Relaxed surfaces of AgSn2Te3 (Immm)

Miller indices refer to the conventional cell with roughly a = 4.4 Å, b = 6.2 Å, c = 13.1 Å. A slab's termination, or an adsorbate's site, needn't be the most stable one. Unless it was free, the lattice is the bulk crystal's, which may come from another functional.

A (103) slab (3 Ag, 6 Sn and 9 Te atoms), relaxed in r2SCAN+rVV10:
18
Lattice="6.1215 0 0 -3.0608 9.1723 0 0 0 20.6335" pbc="T T F"
Te 0 2.94 7.133
Te 3.061 6.2 7.127
Te 0 9.141 7.174
Ag 3.061 9.17 7.325
Sn 3.061 3.168 7.398
Sn 0 6.066 7.356
Sn 3.061 0.043 10.212
Te 3.061 3.141 10.315
Te 0 6.1 10.317
Ag 3.061 6.1 10.317
Te 3.061 9.058 10.319
Sn 0 2.984 10.422
Sn 3.061 9.031 13.236
Ag 3.061 3.029 13.308
Sn 0 6.133 13.278
Te 3.061 0.086 13.5
Te 0 3.058 13.46
Te 3.061 5.999 13.506

A (103) slab with CO added as an adsorbate (3 Ag, 1 C, 1 O, 6 Sn and 9 Te atoms), relaxed in r2SCAN+rVV10 with the first 12 atoms held:
20
Lattice="6.1215 0 0 -3.0608 9.1723 0 0 0 20.6335" pbc="T T F"
Te 0 2.94 5.883
Te 3.061 6.2 5.877
Te 0 9.141 5.924
Sn 3.061 3.168 6.148
Sn 0 6.066 6.106
Ag 3.061 9.17 6.075
Sn 3.061 0.043 8.962
Te 3.061 3.141 9.065
Te 0 6.1 9.067
Ag 3.061 6.1 9.067
Te 3.061 9.058 9.069
Sn 0 2.984 9.172
Sn -0.01 6.138 12.03
Sn 3.044 9.005 11.994
Te 3.071 0.02 12.225
Te -0.006 3.032 12.165
Ag 2.961 3.004 12.235
Te 3.052 6.012 12.22
C 2.873 3.144 14.584
O 2.251 3.357 15.502
